Relaxed point defects in RuSi (P213)

Each is one defect in a periodic cell, named by the atoms that it adds and removes. Nearby atoms may have rearranged, and its site needn't be the most stable one. Unless it was free, the lattice is the bulk crystal's, which may come from another functional.

One interstitial Si atom (Ru80Si81, charge +1, atomic moments summing to 1.1 μB), relaxed in r2SCAN:
161
Lattice="4.7053 9.4105 9.4105 9.4105 -4.7053 9.4105 4.7053 9.4105 -9.4105" pbc="T T T"
Ru 6.464 8.776 -6.423
Si 5.086 7.437 -5.092
Si 7.459 8.989 -4.251
Si 7.452 13.755 -4.249
Ru 5.272 5.267 -4.137
Ru 5.265 9.994 -4.142
Ru 4.14 7.635 -2.921
Ru 8.868 7.618 -2.905
Ru 8.818 12.328 -2.947
Si 6.66 6.641 -2.767
Si 6.635 11.362 -2.775
Si 8.988 14.523 -1.954
Si 4.291 5.132 -1.946
Si 9.004 5.126 -1.924
Si 9.015 9.82 -1.919
Ru 6.493 4.158 -1.786
Ru 6.501 8.847 -1.802
Ru 11.227 8.847 -1.772
Ru 2.944 1.772 -0.617
Ru 7.627 6.499 -0.56
Ru 12.363 6.474 -0.555
Ru 7.62 11.202 -0.579
Si 5.133 2.791 -0.427
Si 5.115 7.489 -0.423
Si 9.836 7.476 -0.416
Si 9.812 12.185 -0.438
Si 7.469 4.306 0.419
Si 12.187 4.29 0.419
Si 2.768 4.364 0.385
Si 7.476 8.998 0.402
Si 12.167 9.036 0.408
Si 7.461 13.702 0.415
Ru 5.266 5.29 0.549
Ru 5.274 9.963 0.549
Ru 9.971 14.676 0.541
Ru 0.691 0.532 0.619
Ru 9.988 5.283 0.565
Ru 9.966 9.984 0.555
Si 3.084 0.808 1.588
Ru 8.855 2.938 1.79
Ru 4.082 2.984 1.751
Ru 4.129 7.631 1.784
Ru 8.851 7.626 1.784
Ru 13.504 7.684 1.812
Ru 8.842 12.327 1.776
Ru 8.861 17.03 1.779
Si 6.684 1.947 1.935
Si 6.65 6.644 1.926
Si 11.328 6.665 1.947
Si 6.647 11.347 1.927
Si 11.33 11.369 1.933
Si 1.595 2.353 1.969
Si 11.332 16.019 1.959
Si 13.65 9.915 2.74
Si 8.985 14.53 2.746
Si 9.012 5.128 2.764
Si 13.702 5.103 2.792
Si 4.283 5.183 2.768
Si 8.989 9.834 2.752
Ru 6.46 4.136 2.895
Ru 11.217 4.149 2.907
Ru 6.502 8.839 2.898
Ru 11.179 8.881 2.92
Ru 11.188 13.571 2.906
Si 4.559 0.241 3.124
Ru 2.869 1.765 4.027
Ru 7.638 1.819 4.142
Ru 12.318 1.789 4.131
Ru 7.616 6.483 4.129
Ru 12.329 6.515 4.136
Ru 7.622 11.2 4.131
Ru 12.309 11.235 4.15
Ru 12.345 15.894 4.161
Si 5.084 2.766 4.281
Si 9.837 2.775 4.288
Si 5.115 7.485 4.287
Si 9.827 7.47 4.274
Si 14.517 7.519 4.326
Si 9.821 12.184 4.28
Si 14.519 12.2 4.308
Si 7.459 4.274 5.099
Si 12.18 4.31 5.117
Si 7.478 8.988 5.089
Si 12.175 9.022 5.118
Si 7.472 13.705 5.115
Si 12.173 13.699 5.118
Si 7.537 -0.395 5.151
Ru 5.246 5.264 5.243
Ru 9.982 5.265 5.248
Ru 5.257 9.965 5.231
Ru 5.307 0.531 5.3
Ru 9.978 0.559 5.273
Ru 9.982 9.987 5.269
Ru 14.657 10.009 5.31
Ru 14.688 14.669 5.288
Ru 8.865 -1.807 6.496
Ru 8.861 2.92 6.491
Ru 4.116 7.619 6.486
Ru 8.877 7.617 6.467
Ru 13.533 7.634 6.504
Ru 8.854 12.337 6.481
Ru 13.538 12.342 6.514
Si 6.665 1.947 6.636
Si 11.346 1.955 6.63
Si 6.664 6.603 6.565
Si 11.336 6.658 6.642
Si 6.645 11.348 6.588
Si 6.659 -2.774 6.665
Si 11.346 11.364 6.65
Si 16.038 11.362 6.661
Si 9.007 5.11 7.436
Si 9.009 9.834 7.42
Si 9.004 0.411 7.48
Si 13.705 5.126 7.473
Ru 6.453 8.807 7.472
Si 13.685 9.831 7.498
Ru 11.211 -0.579 7.619
Ru 6.486 4.13 7.582
Ru 11.206 4.157 7.609
Ru 15.889 8.853 7.629
Ru 15.904 13.551 7.636
Ru 11.191 8.865 7.659
Ru 7.613 1.808 8.835
Ru 12.323 1.814 8.826
Ru 7.599 6.453 8.788
Ru 12.327 6.5 8.847
Ru 17.024 11.196 8.849
Ru 12.311 11.219 8.867
Si 9.822 -1.954 8.983
Si 9.814 2.79 8.979
Si 9.841 7.447 9.002
Si 5.097 7.463 8.962
Si 14.534 7.462 8.987
Si 14.524 12.184 9.002
Si 7.495 8.677 9.45
Si 7.453 4.269 9.793
Si 12.174 4.298 9.811
Si 12.2 9.001 9.849
Ru 9.966 0.594 9.94
Ru 9.976 5.275 9.965
Ru 9.967 9.99 10.03
Ru 14.672 9.978 9.982
Ru 8.832 2.935 11.19
Ru 8.812 7.645 11.227
Ru 13.589 7.596 11.19
Si 11.33 1.974 11.344
Si 11.384 6.606 11.347
Si 16.059 11.358 11.337
Si 8.99 5.134 12.164
Si 13.713 5.113 12.165
Si 13.718 9.822 12.187
Ru 11.18 4.155 12.321
Ru 15.911 8.849 12.328
Ru 11.144 -0.377 12.388
Ru 11.345 8.8 12.359
Ru 12.314 1.84 13.572
Ru 12.344 6.467 13.55
Si 9.875 7.421 13.722
Si 14.535 7.467 13.69
Si 12.169 4.281 14.522
Si 13.678 5.111 16.849

One interstitial Si atom (Ru36Si37, charge +4), loosely relaxed in HSE06:
73
Lattice="0 -4.7053 -9.4105 -9.4105 0 4.7053 -4.7053 9.4105 0" pbc="T T T"
Ru -5.245 2.958 -7.678
Si -2.8 -2.768 -7.489
Si -5.077 -4.337 -6.679
Si -5.099 0.415 -6.697
Si -5.15 5.102 -6.68
Ru -2.913 -0.562 -6.503
Ru -7.601 4.16 -6.515
Ru -7.603 -0.592 -6.404
Ru -6.439 1.891 -5.356
Ru -6.415 -2.987 -5.338
Ru -1.767 -2.903 -5.312
Ru -11.158 1.776 -5.258
Si -4.271 -1.966 -5.14
Si -8.982 2.805 -5.125
Si -4.263 2.796 -5.106
Si -11.401 -0.38 -4.282
Si -1.915 -0.428 -4.316
Si -11.322 4.274 -4.326
Si -6.615 4.323 -4.31
Ru -8.813 -4.056 -4.163
Si -6.331 -0.007 -4.238
Ru -4.095 0.559 -4.162
Ru -8.777 0.592 -4.118
Ru -8.814 5.268 -4.141
Ru -4.129 5.266 -4.143
Si -7.782 -1.63 -4
Ru -9.994 -1.767 -2.987
Ru -5.342 -1.814 -2.937
Ru -9.964 2.917 -2.915
Ru -5.265 2.907 -2.924
Ru -5.28 7.602 -2.917
Si -12.156 1.927 -2.784
Si -2.795 1.95 -2.794
Si -7.465 6.625 -2.772
Si -7.484 1.999 -2.741
Si -12.192 6.337 -2.383
Si -9.833 0.419 -1.932
Si -5.097 0.38 -1.899
Si -9.765 5.098 -1.93
Si -5.107 5.103 -1.945
Ru -7.641 -0.629 -1.775
Ru -2.957 -0.615 -1.809
Ru -12.308 4.105 -1.789
Ru -7.602 4.142 -1.773
Ru -2.908 4.133 -1.789
Ru -6.505 1.749 -0.58
Ru -1.89 1.702 -0.613
Ru -11.186 1.781 -0.575
Ru -6.48 6.484 -0.575
Ru -11.116 6.441 -0.46
Si -9.02 -1.929 -0.36
Si -8.978 2.744 -0.432
Si -4.32 2.752 -0.433
Si -8.95 7.44 -0.379
Si -4.285 7.468 -0.435
Si -6.637 -0.43 0.443
Si -11.361 4.262 0.439
Si -6.619 4.289 0.406
Si -6.681 8.948 0.382
Ru -4.16 0.541 0.549
Ru -4.137 5.285 0.549
Ru -8.844 0.552 0.563
Ru -8.788 5.248 0.607
Ru -9.97 2.89 1.745
Ru -5.267 2.914 1.762
Ru -9.95 7.6 1.805
Si -7.44 1.917 1.922
Si -7.439 6.683 1.889
Si -12.165 6.628 1.966
Si -9.792 5.152 2.749
Si -9.828 0.353 2.75
Ru -12.322 8.823 2.914
Si -9.403 2.804 3.974

One interstitial Si atom (Ru36Si37, charge +3, atomic moments summing to 1.1 μB), loosely relaxed in HSE06:
73
Lattice="0 -4.7053 -9.4105 -9.4105 0 4.7053 -4.7053 9.4105 0" pbc="T T T"
Ru -5.267 2.934 -7.687
Si -2.758 -2.714 -7.513
Si -5.086 -4.287 -6.682
Si -5.095 0.439 -6.664
Si -5.149 5.134 -6.702
Ru -7.587 4.174 -6.554
Ru -7.584 -0.594 -6.476
Ru -2.872 -0.485 -6.533
Ru -1.731 -2.864 -5.353
Ru -11.213 1.784 -5.337
Ru -6.473 1.821 -5.316
Ru -6.47 -2.973 -5.221
Si -9.025 -1.912 -5.157
Si -4.255 -1.863 -5.192
Si -8.972 2.783 -5.233
Si -4.308 2.82 -5.158
Si -11.549 4.111 -4.439
Si -6.582 4.328 -4.363
Si -11.366 -0.381 -4.327
Si -6.628 -0.33 -4.325
Si -1.894 -0.335 -4.344
Ru -8.704 5.355 -4.267
Ru -8.896 -4.112 -4.189
Ru -8.842 0.618 -4.183
Ru -4.082 0.66 -4.194
Ru -4.171 5.299 -4.161
Ru -9.974 2.979 -3.087
Ru -9.979 -1.726 -2.972
Ru -5.249 -1.671 -3.003
Ru -5.285 2.945 -2.942
Si -10.424 5.522 -2.893
Ru -5.288 7.646 -2.946
Si -7.665 -2.579 -2.826
Si -12.174 1.944 -2.81
Si -7.464 1.986 -2.803
Si -2.756 1.953 -2.765
Si -7.465 6.684 -2.795
Si -9.809 0.466 -1.99
Si -5.065 0.49 -1.986
Si -5.147 5.13 -1.968
Ru -12.344 4.179 -1.893
Ru -7.614 -0.515 -1.809
Ru -2.916 -0.53 -1.81
Ru -7.661 4.135 -1.771
Ru -2.94 4.155 -1.797
Si -10.009 4.227 -1.125
Ru -11.147 6.45 -0.652
Ru -6.459 1.8 -0.578
Ru -1.807 1.819 -0.582
Ru -11.053 1.942 -0.611
Ru -6.519 6.494 -0.603
Si -8.969 7.444 -0.459
Si -4.345 7.453 -0.487
Si -8.988 -1.895 -0.415
Si -4.287 2.786 -0.405
Si -8.682 2.652 -0.175
Si -6.599 -0.415 0.362
Si -6.602 4.322 0.414
Si -6.659 9.021 0.377
Ru -4.129 0.592 0.545
Ru -4.147 5.288 0.532
Ru -8.811 0.527 0.57
Si -11.53 4.287 0.607
Ru -8.816 5.26 0.626
Ru -9.966 7.626 1.733
Ru -9.955 2.915 1.828
Ru -5.253 2.922 1.8
Si -12.18 6.676 1.882
Si -7.432 6.685 1.915
Si -7.425 1.893 2.005
Si -9.861 0.409 2.76
Si -9.78 5.117 2.792
Ru -12.348 8.842 2.852

One interstitial Si atom (Ru36Si37, charge +2), loosely relaxed in HSE06:
73
Lattice="0 -4.7053 -9.4105 -9.4105 0 4.7053 -4.7053 9.4105 0" pbc="T T T"
Ru -5.267 2.934 -7.685
Si -2.756 -2.713 -7.512
Si -5.084 -4.284 -6.681
Si -5.085 0.435 -6.655
Si -5.147 5.131 -6.704
Ru -7.585 4.174 -6.555
Ru -7.579 -0.585 -6.468
Ru -2.854 -0.491 -6.538
Ru -1.722 -2.868 -5.358
Ru -11.216 1.779 -5.343
Ru -6.473 1.827 -5.316
Ru -6.479 -2.979 -5.224
Si -9.022 -1.913 -5.16
Si -4.262 -1.857 -5.202
Si -8.973 2.783 -5.238
Si -4.3 2.824 -5.154
Si -11.555 4.108 -4.435
Si -6.582 4.333 -4.362
Si -11.367 -0.386 -4.324
Si -6.626 -0.323 -4.321
Si -1.9 -0.32 -4.347
Ru -8.701 5.363 -4.282
Ru -8.902 -4.114 -4.195
Ru -8.842 0.62 -4.179
Ru -4.104 0.663 -4.189
Ru -4.17 5.288 -4.153
Ru -9.982 2.966 -3.103
Ru -9.971 -1.732 -2.977
Ru -5.261 -1.684 -3.009
Ru -5.29 7.649 -2.953
Ru -5.288 2.949 -2.942
Si -10.416 5.514 -2.897
Si -7.662 -2.587 -2.827
Si -12.169 1.941 -2.804
Si -7.474 1.994 -2.799
Si -2.757 1.951 -2.773
Si -7.467 6.686 -2.801
Si -9.816 0.465 -1.986
Si -5.069 0.483 -1.99
Si -5.149 5.13 -1.963
Ru -12.34 4.19 -1.909
Ru -7.616 -0.523 -1.806
Ru -2.915 -0.524 -1.815
Ru -7.654 4.138 -1.752
Ru -2.943 4.148 -1.793
Si -10.002 4.224 -1.132
Ru -6.461 1.793 -0.589
Ru -1.811 1.819 -0.579
Ru -11.029 1.979 -0.607
Ru -11.146 6.451 -0.643
Ru -6.522 6.506 -0.607
Si -8.967 7.441 -0.461
Si -4.346 7.45 -0.489
Si -8.984 -1.9 -0.414
Si -4.293 2.782 -0.4
Si -8.678 2.657 -0.168
Si -6.599 -0.415 0.359
Si -6.603 4.33 0.42
Si -6.657 9.018 0.373
Ru -4.124 0.589 0.548
Ru -4.145 5.289 0.533
Ru -8.812 0.529 0.57
Si -11.518 4.287 0.609
Ru -8.825 5.259 0.635
Ru -9.966 7.627 1.734
Ru -9.952 2.908 1.847
Ru -5.266 2.921 1.806
Si -12.182 6.676 1.879
Si -7.431 6.684 1.913
Si -7.43 1.895 2.007
Si -9.865 0.408 2.758
Si -9.779 5.113 2.798
Ru -12.35 8.839 2.854

One interstitial Si atom (Ru36Si37, charge +1, atomic moments summing to 1 μB), relaxed in HSE06:
73
Lattice="0 -4.7053 -9.4105 -9.4105 0 4.7053 -4.7053 9.4105 0" pbc="T T T"
Ru -5.263 2.938 -7.643
Si -2.772 -2.735 -7.48
Si -5.07 -4.289 -6.702
Si -5.122 0.414 -6.662
Si -5.12 5.11 -6.64
Ru -7.585 -0.607 -6.463
Ru -2.933 -0.523 -6.501
Ru -7.602 4.158 -6.463
Ru -11.224 1.751 -5.36
Ru -6.442 -2.983 -5.327
Ru -1.787 -2.891 -5.292
Ru -6.48 1.794 -5.302
Si -9.014 -1.971 -5.138
Si -4.267 -1.92 -5.139
Si -8.976 2.741 -5.126
Si -4.312 2.739 -5.101
Si -11.329 3.962 -4.68
Si -11.374 -0.407 -4.335
Si -6.628 -0.352 -4.313
Si -1.947 -0.397 -4.317
Si -6.61 4.313 -4.29
Ru -8.823 0.592 -4.158
Ru -4.144 5.293 -4.161
Ru -8.698 -4.176 -4.111
Ru -4.129 0.567 -4.144
Ru -8.825 5.288 -4.097
Si -11.002 5.496 -3.137
Ru -5.331 -1.752 -2.962
Ru -10.021 -1.713 -2.91
Ru -5.259 2.905 -2.932
Ru -10.013 2.981 -2.897
Ru -5.308 7.637 -2.936
Si -12.195 1.941 -2.757
Si -7.448 1.939 -2.763
Si -2.761 1.935 -2.764
Si -7.455 6.659 -2.771
Si -7.829 -2.411 -2.71
Si -9.85 0.498 -1.975
Si -5.111 0.442 -1.939
Si -5.097 5.122 -1.948
Ru -2.958 -0.583 -1.795
Ru -7.488 4.112 -1.761
Ru -2.919 4.129 -1.81
Ru -7.648 -0.422 -1.742
Ru -12.355 4.093 -1.728
Si -9.553 4.967 -1.557
Ru -11.226 6.467 -0.676
Ru -11.185 1.799 -0.559
Ru -1.779 1.761 -0.585
Ru -6.483 6.517 -0.573
Ru -6.457 1.796 -0.546
Si -9.027 -1.885 -0.383
Si -8.946 2.737 -0.38
Si -4.266 2.764 -0.421
Si -9.001 7.456 -0.397
Si -4.316 7.47 -0.449
Si -6.632 -0.393 0.421
Si -11.371 4.277 0.443
Si -6.567 4.307 0.426
Si -6.633 8.997 0.387
Ru -4.136 5.29 0.547
Ru -8.853 0.584 0.563
Ru -4.106 0.573 0.561
Ru -8.766 5.219 0.611
Ru -9.968 2.913 1.79
Ru -5.241 2.918 1.783
Ru -9.956 7.633 1.766
Si -7.459 1.947 1.907
Si -12.151 6.631 1.852
Si -7.456 6.688 1.929
Si -9.858 0.408 2.743
Si -9.769 5.088 2.788
Ru -12.383 8.817 2.777

One interstitial Si atom (Ru36Si37), relaxed in HSE06:
73
Lattice="0 -4.7053 -9.4105 -9.4105 0 4.7053 -4.7053 9.4105 0" pbc="T T T"
Si -2.659 -2.813 -7.677
Ru -5.275 2.981 -7.648
Si -5.154 0.705 -6.741
Si -5.089 5.135 -6.661
Ru -7.766 4.308 -6.496
Ru -2.994 -0.67 -6.425
Ru -7.422 -0.57 -6.359
Si -3.933 -2.886 -5.707
Ru -6.442 -3.057 -5.321
Si -5.21 -1.096 -5.301
Ru -1.694 -2.958 -5.218
Ru -11.202 1.794 -5.242
Ru -6.541 1.941 -5.19
Si -8.991 -1.927 -5.126
Si -9.007 2.799 -5.063
Si -4.317 2.843 -5.069
Si -11.342 -0.408 -4.284
Si -11.361 4.231 -4.261
Si -6.627 4.259 -4.265
Ru -8.816 -4.122 -4.164
Si -2.006 -0.443 -4.249
Ru -8.974 0.581 -4.081
Ru -4.176 0.671 -4.124
Ru -4.121 5.243 -4.102
Si -6.813 -0.124 -4.002
Ru -8.795 5.172 -3.95
Ru -5.348 -1.742 -2.961
Ru -9.991 -1.827 -2.91
Ru -9.985 2.9 -2.863
Ru -5.275 7.591 -2.899
Si -7.474 -2.776 -2.762
Si -12.177 1.962 -2.756
Si -2.734 1.965 -2.755
Ru -5.29 2.94 -2.834
Si -7.542 2.011 -2.723
Si -7.484 6.653 -2.725
Si -9.889 0.366 -1.892
Si -5.098 0.417 -1.907
Si -5.123 5.117 -1.904
Ru -7.678 -0.563 -1.777
Ru -2.892 -0.57 -1.808
Ru -12.325 4.143 -1.764
Ru -2.91 4.141 -1.759
Si -9.833 5.085 -1.829
Ru -7.644 4.119 -1.658
Ru -11.227 1.747 -0.569
Ru -6.534 1.744 -0.561
Ru -1.77 1.789 -0.566
Ru -11.203 6.502 -0.559
Ru -6.501 6.487 -0.551
Si -4.329 2.76 -0.456
Si -9.033 2.727 -0.368
Si -8.994 7.436 -0.437
Si -4.304 7.445 -0.399
Si -8.959 -1.956 -0.348
Si -6.678 -0.463 0.376
Si -11.333 4.288 0.437
Si -6.656 8.994 0.378
Ru -4.173 0.545 0.469
Si -6.648 4.311 0.475
Ru -8.858 0.535 0.595
Ru -4.12 5.239 0.606
Ru -8.809 5.287 0.656
Ru -5.269 2.829 1.749
Ru -9.968 2.906 1.83
Ru -10.011 7.558 1.775
Si -7.526 1.949 1.936
Si -12.184 6.599 1.977
Si -7.502 6.755 1.978
Si -5.339 0.285 2.537
Si -9.834 0.377 2.779
Si -9.766 5.089 2.841
Ru -12.355 8.798 2.921
